Relaxed point defects in InAlO2 (R-3m)

Each is one defect in a periodic cell, named by the atoms that it adds and removes. Nearby atoms may have rearranged, and its site needn't be the most stable one. Unless it was free, the lattice is the bulk crystal's, which may come from another functional.

One interstitial O atom (Al16In16O33), relaxed in r2SCAN with the lattice free:
65
Lattice="-5.8409 -3.3723 -6.4342 0 -6.7445 6.4343 -5.8409 3.3723 6.4342" pbc="T T T"
O -5.808 -3.354 -4.173
Al -4.382 -4.212 -3.215
Al -5.838 -1.69 -3.215
Al -2.917 -1.685 -3.187
O -5.842 -5.057 -2.278
O -7.299 -2.532 -2.278
O -4.374 -2.526 -2.25
In -7.299 -7.542 0.011
In -4.373 -7.524 0.011
In -2.971 -5.095 0.011
In -8.73 -5.041 -0.011
In -5.868 -5.041 -0.011
In -10.18 -2.552 0.011
In -7.299 -2.563 -0.011
In -4.419 -2.552 0.011
O -1.458 -0.843 0.038
In -8.702 -0.027 0.011
In -5.897 -0.027 0.011
O -7.299 -7.577 2.266
O -4.38 -7.585 2.265
O -8.758 -5.057 2.277
O -5.841 -5.057 2.277
O -2.921 -5.059 2.265
O -1.458 -2.565 2.261
O -10.211 -2.534 2.266
O -7.299 -2.531 2.277
O -4.388 -2.534 2.266
O -8.758 -0.001 2.265
O -5.841 -0.001 2.265
O -2.95 0.018 2.261
Al -1.458 -0.843 3.148
Al -10.218 -5.9 3.222
Al -7.299 -5.901 3.225
Al -4.381 -5.9 3.222
Al -1.458 -5.903 3.247
Al -8.759 -3.372 3.225
Al -5.839 -3.372 3.225
Al -2.915 -3.371 3.219
Al -0.002 -3.371 3.219
Al -7.299 -0.845 3.222
Al -4.376 -0.84 3.219
Al -5.841 1.687 3.247
Al -2.919 1.682 3.219
O -8.755 -6.746 4.184
O -5.844 -6.746 4.184
O -2.942 -6.731 4.178
O -10.219 -4.21 4.184
O -7.299 -4.215 4.196
O -4.379 -4.21 4.184
O -1.458 -4.22 4.184
O -8.764 -1.689 4.184
O -5.835 -1.689 4.184
O -2.916 -1.684 4.156
O -7.299 0.816 4.178
O -4.383 0.846 4.184
In -11.437 -6.604 6.43
In -3.162 -6.604 6.43
In -4.384 -4.151 6.445
In -5.787 -1.722 6.445
In -7.299 0.563 6.43
In -7.299 -4.215 6.453
O -7.299 -4.215 8.716
O -4.378 -4.213 8.699
O -5.837 -1.686 8.699
O -5.816 -3.358 10.612
